Relaxed point defects in Bi3SbTe6 (P21/m)

Each is one defect in a periodic cell, named by the atoms that it adds and removes. Nearby atoms may have rearranged, and its site needn't be the most stable one. Unless it was free, the lattice is the bulk crystal's, which may come from another functional.

One Te vacancy (Bi18Sb6Te35, charge +2), relaxed in HSE06:
59
Lattice="13.0187 0 -0.0185 0 13.0211 0 -4.3224 0 12.6018" pbc="T T T"
Sb 10.608 5.487 0.279
Sb 10.581 9.899 0.302
Te 4.656 1.09 0.87
Te 4.833 5.368 0.994
Te 4.845 9.782 0.978
Te 12.234 3.261 1.367
Te 12.173 12.046 1.41
Te 12.151 7.649 1.45
Bi 6.776 3.307 1.706
Bi 6.763 11.853 1.71
Bi 7.11 7.583 1.825
Te 8.99 5.337 2.592
Te 8.965 9.851 2.617
Te 1.952 1.117 3.401
Te 1.999 5.467 3.422
Te 1.992 9.778 3.415
Bi -0.848 1.144 4.236
Bi -0.78 5.52 4.321
Bi -0.783 9.778 4.327
Te 5.595 3.267 4.94
Te 5.587 11.902 4.946
Te 5.646 7.575 4.99
Bi 2.622 3.258 5.575
Bi 2.644 7.612 5.572
Bi 2.614 11.969 5.579
Te 8.98 1.056 6.127
Te -0.485 3.285 6.267
Te 9.001 5.421 6.267
Te -0.437 7.639 6.334
Te 9.014 9.689 6.279
Te -0.499 12.008 6.258
Bi 5.978 1.074 7.1
Bi 5.958 5.43 7.148
Bi 5.987 9.752 7.157
Te 2.996 1.097 7.769
Te 2.963 5.438 7.794
Te 2.983 9.795 7.793
Bi 9.505 3.202 8.118
Bi 9.492 11.917 8.118
Bi 9.464 7.537 8.304
Te 6.814 3.186 9.314
Te 6.727 7.568 9.31
Te 6.792 11.946 9.288
Te -0.235 3.299 9.962
Te -0.249 11.875 9.969
Te -0.207 7.581 10.083
Bi 1.77 1.096 10.839
Bi 1.846 5.411 10.849
Bi 1.854 9.777 10.813
Te -3.239 1.01 11.028
Te -3.547 9.712 11.048
Te -3.539 5.392 11.06
Te 3.912 3.185 11.738
Te 3.976 7.581 11.732
Te 3.909 11.975 11.746
Sb 7.16 1.187 12.164
Sb -2.08 7.54 12.2
Sb -1.788 3.287 12.295
Sb -1.816 11.72 12.288

One Te vacancy (Bi18Sb6Te35, charge +1, atomic moments summing to 0.5 μB), relaxed in HSE06:
59
Lattice="13.0187 0 -0.0185 0 13.0211 0 -4.3224 0 12.6018" pbc="T T T"
Sb 10.549 5.485 0.371
Sb 10.505 9.869 0.368
Te 4.699 1.097 0.838
Sb 10.087 1.161 0.938
Te 4.865 5.363 0.974
Te 4.884 9.855 0.958
Te 12.032 3.194 1.462
Te 12.158 7.635 1.479
Te 12 12.076 1.472
Bi 6.828 3.314 1.718
Bi 6.832 11.896 1.726
Bi 6.994 7.601 1.832
Te 8.922 5.394 2.662
Te 8.909 9.819 2.672
Te 2.006 1.1 3.392
Te 2.027 5.434 3.367
Te 2.033 9.778 3.371
Bi -0.749 9.791 4.247
Bi -0.771 1.12 4.328
Bi -0.753 5.452 4.251
Te 5.658 3.266 4.857
Te 5.678 7.571 4.89
Te 5.652 11.886 4.852
Bi 2.688 3.263 5.534
Bi 2.674 7.598 5.538
Bi 2.687 11.942 5.532
Te 9.077 1.052 6.104
Te -0.39 3.299 6.287
Te 9.103 5.427 6.274
Te -0.401 7.617 6.255
Te 9.114 9.683 6.285
Te -0.395 11.938 6.273
Bi 6.049 1.067 7.038
Bi 6.051 5.402 7.094
Bi 6.064 9.745 7.092
Te 3.079 1.088 7.735
Te 3.058 5.431 7.758
Te 3.063 9.767 7.756
Bi 9.543 3.172 8.135
Bi 9.556 11.941 8.129
Bi 9.499 7.539 8.314
Te 6.813 3.195 9.189
Te 6.736 7.564 9.248
Te 6.826 11.938 9.194
Te -0.147 11.904 9.905
Te -0.186 3.305 9.952
Te -0.17 7.601 10.061
Bi 1.814 1.107 10.816
Bi 1.857 5.442 10.847
Bi 1.886 9.782 10.823
Te -3.438 1.043 11.045
Te -3.529 5.385 11.084
Te -3.503 9.754 11.054
Te 3.996 3.21 11.729
Te 3.997 7.6 11.746
Te 4.009 11.983 11.722
Sb -1.828 11.925 12.141
Sb -1.857 3.146 12.195
Sb -2.043 7.554 12.198

One Te vacancy (Bi18Sb6Te35), relaxed in HSE06:
59
Lattice="13.0187 0 -0.0185 0 13.0211 0 -4.3224 0 12.6018" pbc="T T T"
Sb 10.674 5.606 0.363
Sb 10.576 9.867 0.482
Sb 9.91 1.545 0.763
Te 4.809 1.11 0.886
Te 4.623 5.419 0.863
Te 4.83 9.792 0.937
Te 12.017 3.322 1.503
Te 12.244 7.667 1.539
Bi 7.332 3.063 1.665
Bi 6.76 11.822 1.745
Te 12.077 11.899 1.681
Bi 6.89 7.521 1.761
Te 8.966 5.434 2.6
Te 8.841 9.687 2.686
Te 1.969 1.094 3.364
Te 1.985 5.469 3.359
Te 2.039 9.786 3.386
Bi -0.756 9.927 4.191
Bi -0.799 1.154 4.337
Bi -0.789 5.525 4.337
Te 5.69 3.256 4.775
Te 5.654 7.6 4.837
Te 5.632 11.883 4.837
Bi 2.717 3.282 5.51
Bi 2.637 7.608 5.538
Bi 2.669 11.978 5.53
Te 9.113 1.008 6.157
Te -0.344 3.318 6.305
Te 9.155 5.426 6.264
Te -0.387 7.664 6.301
Te 9.12 9.711 6.335
Te -0.408 11.999 6.284
Bi 6.059 1.1 6.977
Bi 6.055 5.4 6.985
Bi 6.051 9.744 7.089
Te 3.093 1.116 7.71
Te 3.097 5.411 7.726
Te 3.055 9.787 7.767
Bi 9.575 3.165 8.135
Bi 9.491 7.55 8.321
Bi 9.477 11.903 8.291
Te 6.82 3.22 9.125
Te 6.712 7.543 9.217
Te 6.706 11.949 9.178
Te -0.246 3.225 9.963
Te -0.211 7.608 10.01
Te -0.183 11.912 9.951
Bi 1.76 1.019 10.822
Bi 1.941 9.793 10.824
Bi 1.684 5.493 10.856
Te -3.516 1.012 11.118
Te -3.486 5.336 11.142
Te -3.419 9.753 11.054
Te 4.174 3.214 11.565
Te 3.924 7.555 11.687
Te 3.949 11.938 11.736
Sb -1.872 3.119 12.23
Sb -1.897 11.891 12.196
Sb -1.842 7.37 12.31

Bi in place of one Sb atom (Bi19Sb5Te36, charge +2), relaxed in HSE06:
60
Lattice="13.0187 0 -0.0185 0 13.0211 0 -4.3224 0 12.6018" pbc="T T T"
Sb 10.675 5.522 0.307
Sb 10.569 9.901 0.399
Te 4.7 1.059 0.893
Te 4.734 5.375 0.899
Te 4.64 9.608 1.02
Te 12.406 3.415 1.417
Te 12.196 7.668 1.476
Te 12.322 11.943 1.452
Bi 6.902 3.159 1.612
Bi 7.038 7.486 1.797
Te 8.884 0.758 1.956
Bi 6.534 11.728 2.061
Te 9.012 5.299 2.565
Te 8.894 9.743 2.684
Te 1.984 1.104 3.383
Te 2.02 5.53 3.434
Te 1.934 9.785 3.456
Bi -0.822 1.166 4.15
Bi -0.777 5.535 4.302
Bi -0.844 9.807 4.368
Te 5.611 3.265 4.871
Te 5.614 7.612 4.978
Te 5.546 11.88 4.983
Bi 2.638 3.286 5.528
Bi 2.625 7.636 5.63
Bi 2.543 11.963 5.626
Te 8.975 1.03 6.121
Te -0.476 3.273 6.213
Te 9.025 5.427 6.223
Te -0.532 12.072 6.244
Te -0.46 7.638 6.349
Te 8.988 9.725 6.292
Bi 5.982 1.146 7.103
Bi 5.968 5.431 7.065
Bi 5.963 9.704 7.23
Te 2.994 1.142 7.764
Te 3 5.418 7.769
Te 2.967 9.814 7.86
Bi 9.536 3.196 8.062
Bi 9.451 11.922 8.186
Bi 9.461 7.549 8.268
Te 6.832 3.197 9.271
Te 6.717 7.53 9.295
Te 6.741 11.979 9.279
Te -0.184 3.265 9.92
Te -0.224 7.668 10.03
Te -0.273 11.881 10
Bi 1.741 1.124 10.82
Bi 1.856 5.43 10.86
Bi 1.655 9.706 10.925
Te -3.208 1.015 11.009
Te -3.397 5.387 10.996
Te -3.564 9.686 11.059
Te 3.907 3.267 11.574
Te 3.962 7.589 11.741
Sb -2.009 7.529 12.25
Te 4.138 12.345 12.234
Bi 7.117 1.232 12.253
Sb -1.712 3.312 12.287
Sb -1.897 11.706 12.298

Bi in place of one Sb atom (Bi19Sb5Te36), relaxed in HSE06:
60
Lattice="13.0187 0 -0.0185 0 13.0211 0 -4.3224 0 12.6018" pbc="T T T"
Bi 10.594 1.166 0.264
Sb 10.575 5.518 0.382
Sb 10.578 9.835 0.377
Te 4.736 1.093 0.885
Te 4.733 5.434 0.883
Te 4.729 9.771 0.882
Te 12.22 3.37 1.505
Te 12.185 7.645 1.491
Te 12.222 11.913 1.5
Bi 6.905 3.245 1.736
Bi 6.906 7.591 1.727
Bi 6.914 11.942 1.74
Te 8.887 1.092 2.636
Te 8.908 5.433 2.637
Te 8.909 9.773 2.632
Te 1.988 1.118 3.346
Te 2.004 5.466 3.364
Te 2.001 9.786 3.364
Bi -0.785 1.136 4.265
Bi -0.771 5.477 4.285
Bi -0.774 9.812 4.287
Te 5.653 3.236 4.862
Te 5.652 7.573 4.866
Te 5.653 11.917 4.861
Bi 2.66 3.271 5.523
Bi 2.658 7.614 5.532
Bi 2.659 11.955 5.523
Te 9.11 1.049 6.315
Te -0.417 3.289 6.264
Te 9.108 5.379 6.315
Te -0.412 7.633 6.282
Te 9.111 9.729 6.312
Te -0.415 11.984 6.264
Bi 6.037 1.067 7.058
Bi 6.033 5.41 7.063
Bi 6.037 9.746 7.06
Te 3.046 1.106 7.723
Te 3.042 5.436 7.73
Te 3.048 9.795 7.729
Bi 9.479 3.205 8.31
Bi 9.478 7.544 8.299
Bi 9.482 11.887 8.301
Te 6.706 3.22 9.236
Te 6.708 7.567 9.229
Te 6.71 11.907 9.231
Te -0.218 3.249 9.946
Te -0.218 7.592 9.939
Te -0.22 11.923 9.943
Bi 1.782 1.084 10.845
Bi 1.777 5.44 10.842
Bi 1.778 9.757 10.845
Te -3.471 1.036 11.101
Te -3.471 5.384 11.088
Te -3.47 9.711 11.09
Te 3.943 3.255 11.686
Te 3.946 7.589 11.691
Te 3.951 11.927 11.692
Sb -1.865 3.176 12.218
Sb -1.859 7.508 12.217
Sb -1.862 11.833 12.219

One Sb vacancy (Bi18Sb5Te36, charge -1), relaxed in HSE06:
59
Lattice="13.0187 0 -0.0185 0 13.0211 0 -4.3224 0 12.6018" pbc="T T T"
Sb 10.773 5.431 0.416
Sb 10.246 9.89 0.41
Te 4.687 9.54 0.826
Te 4.757 0.996 0.857
Te 4.888 5.146 0.916
Te 11.175 12.526 1.362
Te 12.143 7.7 1.476
Te 12.396 3.457 1.621
Bi 7.095 3.073 1.655
Bi 6.902 7.4 1.73
Bi 6.753 11.751 1.753
Te 8.984 5.286 2.612
Te 9.017 0.546 2.714
Te 8.762 9.602 2.732
Te 2.035 1.191 3.328
Te 2.242 5.59 3.396
Te 2.013 9.885 3.355
Bi -0.588 5.493 4.016
Bi -0.741 1.29 4.224
Bi -0.773 9.885 4.252
Te 5.729 3.293 4.846
Te 5.689 7.648 4.857
Te 5.67 11.969 4.854
Bi 2.726 3.363 5.538
Bi 2.663 12.047 5.509
Bi 2.667 7.722 5.562
Te -0.344 3.431 6.207
Te -0.401 7.75 6.194
Te -0.406 12.08 6.21
Te 9.164 1.154 6.347
Te 9.163 5.481 6.347
Te 9.152 9.831 6.355
Bi 6.085 5.483 7.021
Bi 6.082 1.162 7.05
Bi 6.071 9.828 7.084
Te 3.093 1.187 7.728
Te 3.079 5.522 7.714
Te 3.099 9.918 7.766
Bi 9.506 7.65 8.339
Bi 9.472 3.333 8.357
Bi 9.51 12.007 8.353
Te 6.693 3.282 9.209
Te 6.722 7.623 9.229
Te 6.729 11.973 9.235
Te -0.262 7.392 9.918
Te -0.194 11.798 9.857
Te -0.275 3.151 9.952
Bi 1.758 1.036 10.787
Bi 1.816 5.251 10.823
Bi 1.821 9.621 10.787
Te -3.546 5.33 11.117
Te -3.481 0.943 11.222
Te -3.481 9.724 11.173
Te 3.95 3.099 11.595
Te 3.939 7.49 11.684
Te 3.815 11.769 11.69
Sb -1.882 7.518 12.19
Sb -1.711 11.829 12.184
Sb -1.953 3.142 12.267

One Sb vacancy (Bi18Sb5Te36, charge -2, atomic moments summing to 0.6 μB), relaxed in HSE06:
59
Lattice="13.0187 0 -0.0185 0 13.0211 0 -4.3224 0 12.6018" pbc="T T T"
Sb 10.711 5.42 0.431
Sb 10.639 9.879 0.424
Te 4.75 1.08 0.9
Te 4.682 5.441 0.851
Te 4.714 9.735 0.851
Te 12.223 7.642 1.461
Te 12.307 3.438 1.622
Te 12.246 11.818 1.625
Bi 6.892 7.586 1.696
Bi 6.978 3.181 1.777
Bi 6.966 11.993 1.767
Te 8.956 1.084 2.49
Te 8.935 5.429 2.62
Te 8.907 9.748 2.641
Te 1.975 1.126 3.336
Te 2.096 5.52 3.427
Te 2.134 9.759 3.434
Bi -0.836 1.158 4.149
Bi -0.697 9.876 4.124
Bi -0.726 5.461 4.164
Te 5.624 3.256 4.86
Te 5.631 7.587 4.86
Te 5.625 11.911 4.857
Bi 2.633 3.277 5.554
Bi 2.613 7.636 5.629
Bi 2.635 11.978 5.552
Te -0.449 3.285 6.196
Te -0.416 7.648 6.241
Te -0.452 12.014 6.177
Te 9.094 1.045 6.266
Te 9.123 5.397 6.323
Te 9.139 9.755 6.342
Bi 6.027 1.074 7.021
Bi 6.049 5.43 7.049
Bi 6.067 9.751 7.048
Te 3.051 1.118 7.749
Te 3.073 5.394 7.776
Te 3.089 9.859 7.779
Bi 9.457 3.203 8.3
Bi 9.529 7.557 8.316
Bi 9.463 11.905 8.356
Te 6.691 3.219 9.195
Te 6.734 7.573 9.226
Te 6.682 11.926 9.21
Te -0.258 3.217 9.921
Te -0.236 7.557 9.855
Te -0.264 11.92 9.923
Bi 1.808 5.369 10.84
Bi 1.792 9.768 10.829
Bi 1.763 1.073 10.851
Te -3.563 1.049 11.149
Te -3.481 5.373 11.094
Te -3.51 9.747 11.065
Te 3.871 3.228 11.689
Te 3.888 7.569 11.652
Te 3.892 11.906 11.694
Sb -1.91 3.184 12.194
Sb -1.731 7.508 12.199
Sb -1.936 11.868 12.184

One Sb vacancy (Bi18Sb5Te36, charge -3), relaxed in HSE06:
59
Lattice="13.0187 0 -0.0185 0 13.0211 0 -4.3224 0 12.6018" pbc="T T T"
Sb 10.722 5.402 0.419
Sb 10.635 9.895 0.425
Te 4.672 5.441 0.825
Te 4.674 9.698 0.833
Te 4.742 1.074 0.91
Te 12.209 7.643 1.443
Te 12.348 3.453 1.61
Te 12.279 11.8 1.619
Bi 6.886 7.572 1.683
Bi 7.02 3.129 1.771
Bi 6.982 12.014 1.785
Te 8.92 1.05 2.477
Te 8.946 5.411 2.609
Te 8.903 9.738 2.639
Te 1.961 1.128 3.328
Te 2.163 5.532 3.447
Te 2.141 9.766 3.447
Bi -0.859 1.167 4.119
Bi -0.679 5.451 4.097
Bi -0.695 9.869 4.123
Te 5.633 3.252 4.868
Te 5.637 7.6 4.856
Te 5.622 11.943 4.878
Bi 2.641 3.278 5.555
Bi 2.614 7.639 5.641
Bi 2.628 11.987 5.567
Te -0.451 3.3 6.161
Te -0.415 7.635 6.229
Te -0.465 12.021 6.162
Te 9.098 1.057 6.341
Te 9.135 5.386 6.339
Te 9.141 9.769 6.349
Bi 6.067 5.433 7.04
Bi 6.067 9.769 7.047
Bi 6.035 1.093 7.06
Te 3.041 1.127 7.762
Te 3.082 5.393 7.77
Te 3.09 9.873 7.788
Bi 9.526 7.568 8.321
Bi 9.46 3.213 8.357
Bi 9.462 11.913 8.389
Te 6.683 3.259 9.226
Te 6.728 7.581 9.225
Te 6.673 11.923 9.229
Te -0.263 7.554 9.826
Te -0.273 3.206 9.923
Te -0.27 11.918 9.915
Bi 1.793 5.367 10.816
Bi 1.784 9.767 10.823
Bi 1.758 1.073 10.861
Te -3.486 5.367 11.091
Te -3.512 9.741 11.069
Te -3.571 1.043 11.161
Te 3.847 3.246 11.647
Te 3.879 7.566 11.641
Te 3.856 11.878 11.675
Sb -1.929 3.187 12.203
Sb -1.698 7.502 12.206
Sb -1.928 11.846 12.181

One Bi vacancy (Bi17Sb6Te36, charge -1), relaxed in HSE06:
59
Lattice="13.0187 0 -0.0185 0 13.0211 0 -4.3224 0 12.6018" pbc="T T T"
Sb 10.569 1.171 0.342
Sb 10.383 5.44 0.303
Sb 10.483 9.955 0.296
Te 4.736 1.279 0.387
Te 4.707 9.801 0.828
Te 4.742 5.443 0.943
Te 12.121 3.311 1.467
Bi 6.976 11.983 1.544
Te 12.16 11.988 1.467
Te 12.021 7.652 1.609
Bi 6.939 3.287 1.72
Bi 6.827 7.615 1.713
Te 8.917 1.086 2.611
Te 8.83 9.873 2.572
Te 8.863 5.452 2.665
Te 1.954 1.159 3.397
Te 2.011 5.468 3.389
Te 2.055 9.798 3.363
Bi -0.732 9.8 4.181
Bi -0.753 5.544 4.282
Bi -0.787 1.193 4.382
Te 5.67 3.246 4.845
Te 5.661 7.577 4.85
Te 5.674 11.936 4.835
Bi 2.678 7.623 5.525
Bi 2.688 12.017 5.546
Bi 2.69 3.254 5.608
Te 9.138 1.04 6.3
Te 9.144 5.365 6.342
Te -0.391 7.686 6.268
Te 9.116 9.695 6.272
Te -0.395 11.977 6.255
Te -0.359 3.34 6.39
Bi 6.001 1.059 7.023
Bi 6.036 9.773 7.035
Bi 6.055 5.404 7.056
Te 3.08 1.104 7.749
Te 3.06 9.813 7.721
Te 3.088 5.463 7.77
Bi 9.508 3.162 8.311
Bi 9.474 7.558 8.315
Bi 9.543 11.842 8.25
Te 6.733 3.229 9.223
Te 6.688 7.578 9.2
Te 6.754 11.904 9.193
Te -0.24 11.892 9.838
Te -0.209 7.502 9.967
Te 0.098 2.634 10.618
Bi 1.69 9.829 10.751
Bi 1.85 5.354 10.943
Te -3.583 1.015 11.065
Te -3.531 5.418 11.056
Te -3.538 9.67 11.105
Te 4.066 11.895 11.615
Te 3.902 7.557 11.686
Te 4.096 3.309 11.753
Sb -1.836 11.823 12.095
Sb -1.893 7.521 12.215
Sb -2.166 3.163 12.315

One Bi vacancy (Bi17Sb6Te36, charge -2, atomic moments summing to 0.6 μB), relaxed in HSE06:
59
Lattice="13.0187 0 -0.0185 0 13.0211 0 -4.3224 0 12.6018" pbc="T T T"
Sb 10.335 5.388 0.321
Sb 10.358 9.925 0.292
Sb 10.466 1.156 0.392
Te 4.725 5.413 0.848
Te 4.73 9.767 0.837
Te 4.522 1.098 0.898
Te 12.088 11.97 1.444
Te 12.089 3.277 1.461
Te 12.019 7.617 1.565
Bi 6.836 3.212 1.661
Bi 6.894 7.584 1.707
Bi 6.842 11.958 1.665
Te 8.823 9.813 2.639
Te 8.844 1.083 2.67
Te 8.804 5.363 2.672
Te 2.066 5.46 3.35
Te 2.055 9.806 3.341
Te 2.016 1.136 3.356
Bi -0.729 5.542 4.139
Bi -0.74 9.794 4.136
Bi -0.791 1.158 4.281
Te 5.685 3.244 4.856
Te 5.688 7.585 4.87
Te 5.68 11.936 4.858
Bi 2.673 7.631 5.494
Bi 2.696 3.255 5.576
Bi 2.682 12.009 5.561
Te -0.389 3.322 6.246
Te -0.396 7.65 6.193
Te -0.396 11.968 6.229
Te 9.173 1.049 6.365
Te 9.154 5.393 6.385
Te 9.15 9.72 6.37
Bi 6.03 1.076 7.062
Bi 6.073 5.402 7.057
Bi 6.073 9.769 7.051
Te 3.084 1.111 7.74
Te 3.067 5.458 7.727
Te 3.066 9.804 7.715
Bi 9.559 3.2 8.364
Bi 9.451 7.543 8.434
Bi 9.558 11.882 8.351
Te 6.753 3.23 9.239
Te 6.642 7.575 9.225
Te 6.752 11.916 9.231
Te -0.224 7.559 9.937
Te -0.025 3.009 10.039
Te -0.055 12.069 9.98
Bi 1.736 5.319 10.789
Bi 1.736 9.831 10.773
Te -3.429 1.041 11.102
Te -3.52 5.411 11.092
Te -3.491 9.711 11.103
Te 4.039 3.28 11.729
Te 3.966 7.57 11.716
Te 4.007 11.91 11.716
Sb -1.769 3.163 12.175
Sb -1.922 7.523 12.188
Sb -1.744 11.879 12.153

One Bi vacancy (Bi17Sb6Te36, charge -3), relaxed in HSE06:
59
Lattice="13.0187 0 -0.0185 0 13.0211 0 -4.3224 0 12.6018" pbc="T T T"
Sb 10.325 5.392 0.322
Sb 10.354 9.911 0.295
Sb 10.433 1.157 0.397
Te 4.726 5.419 0.827
Te 4.738 9.762 0.831
Te 4.639 1.087 1.055
Te 12.075 11.977 1.444
Te 12.08 3.265 1.456
Te 12.087 7.626 1.504
Bi 6.778 3.161 1.632
Bi 6.803 11.998 1.635
Bi 6.949 7.583 1.741
Te 8.81 1.084 2.668
Te 8.838 5.385 2.689
Te 8.855 9.796 2.654
Te 1.93 1.122 3.333
Te 2.072 5.466 3.329
Te 2.073 9.808 3.336
Bi -0.737 5.552 4.081
Bi -0.736 9.791 4.085
Bi -0.832 1.154 4.265
Te 5.681 3.258 4.887
Te 5.696 7.583 4.896
Te 5.676 11.929 4.885
Bi 2.661 3.229 5.543
Bi 2.668 7.625 5.494
Bi 2.658 12.021 5.546
Te -0.422 3.346 6.194
Te -0.406 7.647 6.157
Te -0.424 11.946 6.203
Te 9.159 1.05 6.399
Te 9.139 5.401 6.418
Te 9.136 9.706 6.407
Bi 6.018 1.079 7.075
Bi 6.062 5.392 7.087
Bi 6.066 9.777 7.076
Te 3.056 1.117 7.73
Te 3.04 5.438 7.705
Te 3.043 9.809 7.705
Bi 9.56 3.208 8.399
Bi 9.56 11.882 8.38
Bi 9.436 7.539 8.478
Te 6.743 3.226 9.266
Te 6.64 7.583 9.273
Te 6.747 11.924 9.253
Te -0.051 3.094 9.893
Te -0.232 7.576 9.937
Te -0.053 12.057 9.929
Bi 1.718 5.321 10.76
Bi 1.737 9.843 10.767
Te -3.37 1.033 11.106
Te -3.483 5.368 11.136
Te -3.459 9.741 11.137
Te 4.031 3.287 11.723
Te 3.978 7.574 11.732
Te 4.001 11.911 11.707
Sb -1.629 3.114 12.148
Sb -1.667 11.886 12.149
Sb -1.915 7.508 12.206

Te in place of one Sb atom (Bi18Sb5Te37, charge +1), relaxed in r2SCAN+rVV10:
60
Lattice="13.0187 0 -0.0185 0 13.0211 0 -4.3224 0 12.6018" pbc="T T T"
Sb 10.656 5.511 0.336
Sb 10.711 9.831 0.366
Te 10.88 1.157 0.464
Te 4.739 1.065 0.874
Te 4.757 5.409 0.941
Te 4.763 9.765 0.946
Te 12.416 3.381 1.649
Te 12.218 7.624 1.569
Bi 6.947 3.227 1.692
Bi 6.956 7.579 1.749
Te -0.555 11.867 1.705
Bi 6.949 11.917 1.703
Te 9.04 1.078 2.622
Te 8.946 5.381 2.628
Te 8.955 9.776 2.63
Te 1.73 5.409 3.21
Te 1.691 9.872 3.185
Te 1.959 1.12 3.302
Bi -0.836 1.144 4.354
Bi -0.987 5.496 4.44
Bi -1.008 9.802 4.468
Te 5.641 3.267 4.753
Te 5.608 7.604 4.774
Te 5.634 11.926 4.761
Bi 2.635 3.279 5.426
Bi 2.626 11.96 5.428
Bi 2.607 7.607 5.499
Te 9.107 1.063 6.266
Te 9.101 5.424 6.304
Te 9.102 9.737 6.316
Te -0.399 3.288 6.361
Te -0.403 7.636 6.427
Te -0.4 12.004 6.369
Bi 6.025 1.094 6.972
Bi 6.016 5.44 6.998
Bi 6.008 9.771 7.008
Te 3.014 1.108 7.644
Te 3.002 5.485 7.659
Te 2.998 9.752 7.659
Bi 9.467 3.232 8.305
Bi 9.467 11.914 8.317
Bi 9.484 7.566 8.367
Te 6.646 3.242 9.18
Te 6.651 7.584 9.207
Te 6.644 11.944 9.188
Te -0.222 3.245 9.933
Te -0.223 11.884 9.931
Te -0.235 7.567 9.988
Bi 1.826 1.058 10.807
Bi 1.817 5.395 10.871
Bi 1.813 9.752 10.867
Te -3.501 1.04 11.131
Te -3.513 5.372 11.121
Te -3.517 9.712 11.112
Te 3.978 3.219 11.613
Te 3.981 11.916 11.626
Te 4.034 7.574 11.681
Sb -1.81 3.164 12.272
Sb -1.882 7.496 12.283
Sb -1.831 11.837 12.259

Te in place of one Sb atom (Bi18Sb5Te37, charge +3), loosely relaxed in r2SCAN+rVV10:
60
Lattice="13.0187 0 -0.0185 0 13.0211 0 -4.3224 0 12.6018" pbc="T T T"
Te 11.656 1.235 0.019
Sb 10.778 5.455 0.271
Sb 10.762 9.839 0.414
Te 4.71 1.026 0.87
Te 4.745 5.384 0.945
Te 4.689 9.592 1.073
Bi 6.932 3.167 1.571
Te -0.405 3.436 1.605
Te 12.233 7.587 1.572
Bi 7.075 7.473 1.82
Te -0.362 11.74 1.768
Te 9.012 0.782 1.874
Bi 6.637 11.722 1.995
Te 9.047 5.222 2.547
Te 8.951 9.718 2.682
Te 1.553 9.871 3.22
Te 1.952 1.101 3.313
Te 1.807 5.512 3.296
Bi -0.875 1.146 4.239
Bi -0.952 5.543 4.453
Bi -1.106 9.773 4.615
Te 5.617 3.291 4.711
Te 5.576 7.664 4.843
Te 5.531 11.892 4.887
Bi 2.638 3.284 5.395
Bi 2.534 11.972 5.546
Bi 2.611 7.596 5.638
Te 8.994 1.06 6.037
Te 9.054 5.498 6.193
Te -0.439 3.249 6.294
Te 8.994 9.754 6.317
Te -0.502 12.094 6.369
Te -0.436 7.597 6.531
Bi 5.996 1.162 6.977
Bi 6.007 5.444 6.975
Bi 5.942 9.749 7.169
Te 2.974 1.136 7.656
Te 2.997 5.45 7.691
Te 2.934 9.79 7.804
Bi 9.491 3.233 8.05
Bi 9.418 11.986 8.205
Bi 9.454 7.577 8.335
Te 6.725 3.26 9.137
Te 6.646 12.026 9.221
Te 6.643 7.538 9.256
Te -0.22 3.273 9.911
Te -0.296 11.857 9.963
Te -0.298 7.689 10.081
Bi 1.776 1.107 10.775
Bi 1.827 5.444 10.863
Bi 1.672 9.677 10.943
Te -3.431 5.372 11.024
Te -3.272 1.035 11.104
Te -3.619 9.716 11.093
Te 3.901 3.282 11.465
Te 4.008 7.604 11.707
Te 4.195 12.341 12.143
Sb -2.092 7.53 12.349
Sb -1.821 11.707 12.349
Sb -1.664 3.31 12.361
